Relaxed point defects in BaMg2As2 (P-3m1)

Each is one defect in a periodic cell, named by the atoms that it adds and removes. Nearby atoms may have rearranged, and its site needn't be the most stable one. Unless it was free, the lattice is the bulk crystal's, which may come from another functional.

Mg in place of one As atom (As19Ba10Mg21, charge -3), relaxed in r2SCAN:
50
Lattice="6.7285 3.8847 7.7565 -4.4857 7.7694 7.7565 -4.4857 -7.7694 7.7565" pbc="T T T"
Mg 2.265 1.253 2.88
Mg -2.252 -1.322 4.833
Mg 0.018 2.587 4.76
As -2.241 1.236 5.655
As 2.274 1.279 5.666
Ba 0.004 0.006 7.745
Ba -2.213 3.86 7.735
Ba -2.185 -3.848 7.812
Ba -4.496 -0.09 7.8
Ba 2.296 3.911 7.773
Ba -4.491 7.685 7.791
Mg -4.515 -5.177 9.627
As 2.229 -1.297 9.911
As -2.172 -1.217 9.92
As 4.45 2.478 9.912
As -4.477 2.568 9.88
As 0.022 2.594 9.89
As -2.251 6.376 9.932
As 2.121 6.483 9.925
Mg -4.474 -2.537 10.631
Mg 4.427 5.124 10.625
Mg 0.014 -2.58 10.702
Mg 2.233 1.249 10.688
Mg -2.217 1.319 10.684
Mg -4.492 5.146 10.689
Mg -0.037 5.153 10.693
Mg -6.701 -1.299 12.591
Mg -2.24 -1.289 12.601
Mg -4.493 2.575 12.585
Mg 0.014 2.572 12.591
Mg 2.258 6.431 12.59
Mg -2.235 6.462 12.597
Mg 2.24 -1.311 12.673
As -6.713 1.288 13.345
As -4.454 -2.574 13.424
As -0.006 -2.615 13.359
As -2.259 1.314 13.371
As 2.231 1.285 13.355
As 0.006 5.146 13.4
As -4.47 5.167 13.365
As 2.275 9.013 13.378
Ba -2.255 3.876 15.54
Ba 0.022 7.744 15.521
Ba -4.555 0.034 15.566
Ba -0.107 0.022 15.554
As -4.411 2.612 17.681
As -0.037 2.657 17.679
Mg -0.028 5.195 18.444
Mg -2.226 1.297 18.456
Mg -4.471 2.568 20.354

Mg in place of one As atom (As19Ba10Mg21, charge +2, atomic moments summing to 0.2 μB), relaxed in r2SCAN:
50
Lattice="6.7285 3.8847 7.7565 -4.4857 7.7694 7.7565 -4.4857 -7.7694 7.7565" pbc="T T T"
Mg -2.202 -1.367 4.833
Mg 0.115 2.657 5.086
As -2.182 1.317 5.505
As 2.292 1.274 5.652
Ba -2.172 -3.859 7.68
Ba -4.467 -0.007 7.728
Ba 0.024 -0.023 7.779
Ba -2.247 3.887 7.778
Ba 2.28 3.901 7.752
As -2.218 -1.284 9.878
As 2.239 -1.323 9.89
As 4.473 2.501 9.883
As -4.485 2.572 9.88
As 0.008 2.596 9.866
As -2.284 6.484 9.908
As 2.177 6.505 9.872
Mg -4.709 -5.302 9.996
Mg 0.011 -2.589 10.687
Mg -2.236 1.312 10.667
Mg 2.222 1.255 10.684
Mg 4.016 4.896 10.722
Mg -4.492 5.14 10.695
Mg -0.021 5.172 10.684
Mg -4.439 -2.286 10.808
Mg -1.939 8.919 10.811
Mg -6.756 -1.301 12.602
Mg -2.177 -1.277 12.589
Mg 2.259 -1.306 12.587
Mg -4.481 2.558 12.567
Mg 0.016 2.594 12.559
Mg -2.249 6.415 12.614
Mg 2.209 6.512 12.59
As 0.02 -2.589 13.369
As -4.461 -2.547 13.417
As -6.73 1.282 13.385
As -2.24 1.3 13.352
As 2.259 1.282 13.384
As -4.469 5.141 13.392
As 0.016 5.164 13.367
As 2.247 9.045 13.371
Ba -0.106 0.046 15.377
Ba 2.214 11.529 15.396
Ba -4.509 0.027 15.489
Ba -2.22 3.876 15.503
Ba 0.006 7.715 15.528
As -4.467 2.603 17.644
As 0.009 2.556 17.644
Mg -2.237 1.291 18.444
Mg 0.001 5.173 18.443
Mg -4.446 2.627 20.355

Mg in place of one As atom (As19Ba10Mg21, charge +4, atomic moments summing to 0.2 μB), loosely relaxed in r2SCAN:
50
Lattice="6.7285 3.8847 7.7565 -4.4857 7.7694 7.7565 -4.4857 -7.7694 7.7565" pbc="T T T"
Mg 0.012 -0.047 3.984
Mg -2.398 -1.416 4.833
Mg 0.012 2.819 4.805
As -2.102 1.285 5.457
As 2.129 1.278 5.478
Ba -2.202 -3.816 7.683
Ba -2.231 3.917 7.732
Ba 2.242 3.939 7.697
Ba 0.008 0.046 7.831
As -4.487 2.561 9.82
As 2.189 6.558 9.83
As -2.22 -1.255 9.859
As 2.243 -1.241 9.868
As 4.567 2.65 9.905
As 0.007 2.655 9.852
As -2.359 6.541 9.922
Mg -2.226 1.342 10.648
Mg -4.502 5.015 10.598
Mg 0.016 -2.524 10.676
Mg 2.19 1.31 10.671
Mg 4.102 5.088 10.674
Mg 0.032 5.194 10.66
Mg -1.868 8.979 10.683
Mg -4.492 -2.084 10.754
Mg -4.48 2.58 12.522
Mg -0.005 2.621 12.549
Mg 2.218 6.574 12.54
Mg 2.249 -1.274 12.56
Mg -6.8 -1.221 12.564
Mg -2.168 -1.23 12.57
Mg -2.074 6.353 12.601
As -4.491 -2.494 13.318
As -2.239 1.352 13.346
As -4.48 5.299 13.283
As 0.008 -2.558 13.38
As 2.195 1.28 13.387
As -6.73 1.354 13.366
As 0.091 5.187 13.359
As 2.224 9.105 13.36
Ba -4.494 0.054 15.435
Ba -0.062 0.066 15.437
Ba -2.211 3.938 15.499
Ba 2.263 3.895 15.472
Ba -0.01 7.788 15.501
As -0.032 2.643 17.604
As -4.455 2.675 17.589
Mg -2.246 1.357 18.409
Mg -0.019 5.231 18.41
Mg -4.454 2.681 20.302
Ba -2.262 3.902 23.168

Mg in place of one As atom (As19Ba10Mg21, charge -2, atomic moments summing to 0.3 μB), relaxed in r2SCAN:
50
Lattice="6.7285 3.8847 7.7565 -4.4857 7.7694 7.7565 -4.4857 -7.7694 7.7565" pbc="T T T"
Mg -2.252 -1.323 4.83
Mg 0.029 2.555 4.826
As -2.24 1.248 5.638
As 2.283 1.273 5.662
Ba -2.226 3.869 7.743
Ba -2.193 -3.859 7.791
Ba -4.494 -0.073 7.785
Ba 0.007 0.001 7.755
Ba 2.291 3.91 7.772
Ba -4.487 7.709 7.792
Mg -4.514 -5.165 9.714
As 2.228 -1.298 9.901
As -2.164 -1.21 9.91
As 4.442 2.48 9.905
As -4.481 2.57 9.89
As 0.016 2.596 9.888
As -2.251 6.376 9.928
As 2.129 6.482 9.921
Mg -4.473 -2.48 10.608
Mg 4.393 5.106 10.627
Mg 0.014 -2.586 10.698
Mg -2.218 1.323 10.688
Mg 2.227 1.25 10.686
Mg -4.499 5.146 10.694
Mg -0.035 5.153 10.696
Mg -2.176 9.001 10.651
Mg -6.712 -1.3 12.588
Mg -2.234 -1.294 12.589
Mg 2.24 -1.309 12.636
Mg -4.492 2.575 12.591
Mg 0.011 2.574 12.589
Mg 2.246 6.439 12.592
Mg -2.239 6.452 12.597
As -4.465 -2.598 13.385
As 0.002 -2.609 13.367
As -6.724 1.287 13.367
As -2.258 1.303 13.378
As 2.232 1.278 13.361
As 0.005 5.147 13.399
As -4.48 5.168 13.377
As 2.267 9.022 13.384
Ba -4.534 0.017 15.546
Ba -0.081 0.024 15.528
Ba -2.252 3.874 15.536
Ba 0.02 7.737 15.523
As -4.409 2.602 17.671
As -0.042 2.664 17.674
Mg -0.027 5.198 18.447
Mg -2.224 1.298 18.456
Mg -4.464 2.574 20.354

As in place of one Mg atom (As39Ba19Mg37, charge +3), relaxed in r2SCAN:
95
Lattice="11.2142 -3.8847 -7.7565 -2.2428 11.6541 -7.7565 13.457 0 7.7565" pbc="T T T"
As 11.202 6.465 -13.382
Mg 8.961 5.148 -12.597
Mg 8.971 2.572 -10.668
Mg 6.783 6.39 -10.724
Mg 11.149 6.394 -10.723
Mg 15.688 6.478 -10.669
As 6.869 9.14 -9.951
As 11.218 1.294 -9.851
As 8.966 5.168 -9.878
As 13.423 5.237 -9.876
As 2.298 9.048 -9.874
Ba 8.927 0.025 -7.772
Ba 13.493 0.025 -7.771
Ba 11.209 3.903 -7.757
Ba 15.702 3.898 -7.751
Ba 17.904 7.754 -7.769
Ba 6.711 3.888 -7.734
Ba 8.966 7.727 -7.654
Ba 4.468 7.754 -7.67
Ba 13.462 7.769 -7.677
As 15.696 -1.288 -5.618
As 4.473 2.593 -5.595
As 8.958 2.588 -5.619
As 13.458 2.589 -5.62
As 17.941 2.6 -5.605
As 2.245 6.485 -5.593
As 6.726 6.467 -5.592
As 11.208 6.476 -5.597
As 15.675 6.472 -5.607
As 20.174 6.461 -5.629
As 4.483 10.357 -5.604
As 8.97 10.36 -5.608
As 11.203 -1.3 -5.363
Mg 8.859 -2.657 -4.888
Mg 13.552 -2.65 -4.887
Mg 11.209 1.412 -4.884
Mg 6.697 1.306 -4.831
Mg 15.723 1.317 -4.836
Mg 20.173 1.296 -4.804
Mg 4.478 5.175 -4.796
Mg 8.975 5.174 -4.805
Mg 13.441 5.178 -4.812
Mg 17.921 5.185 -4.826
Mg 15.696 9.048 -4.813
Mg 2.242 9.075 -4.813
Mg 6.725 9.058 -4.792
Mg 11.215 9.065 -4.792
Mg 6.691 -1.211 -2.962
Mg 15.742 -1.189 -2.959
Mg 8.872 2.574 -2.958
Mg 13.562 2.582 -2.959
As 11.214 -1.293 -2.891
Mg 20.159 -1.29 -2.903
Mg 4.474 2.6 -2.907
Mg 17.967 2.618 -2.917
Mg 2.236 6.497 -2.905
Mg 6.734 6.46 -2.905
Mg 11.218 6.452 -2.904
Mg 15.707 6.462 -2.918
Mg 8.969 10.351 -2.904
Mg 13.477 10.358 -2.901
As 13.311 -2.499 -2.194
As 11.22 1.133 -2.19
As 17.875 -2.585 -2.116
As 2.237 1.294 -2.087
As 6.72 1.296 -2.112
As 15.718 1.32 -2.114
As 20.183 1.297 -2.109
As 9.002 5.12 -2.116
As 13.441 5.128 -2.115
As 4.48 5.19 -2.106
As 17.969 5.234 -2.122
As 6.727 9.056 -2.118
As 11.227 9.051 -2.108
Ba 4.498 -0.013 0
Ba 17.93 0.009 0.024
Ba 6.734 3.895 0.023
Ba 15.707 3.894 0.035
Ba 8.961 7.747 0.004
Ba 13.463 7.748 0.011
Ba 11.211 11.602 -0.02
Ba 8.938 0.019 0.102
Ba 13.496 0.024 0.11
Ba 11.213 3.897 0.088
As 20.173 -1.294 2.136
As 15.701 -1.295 2.17
As 8.96 2.588 2.167
As 13.455 2.592 2.169
As 11.215 6.458 2.151
Mg 6.713 1.286 2.95
Mg 11.207 1.298 2.971
Mg 15.701 1.299 2.971
Mg 13.465 5.178 2.962
Mg 13.453 2.59 4.86
As 11.203 1.296 5.664
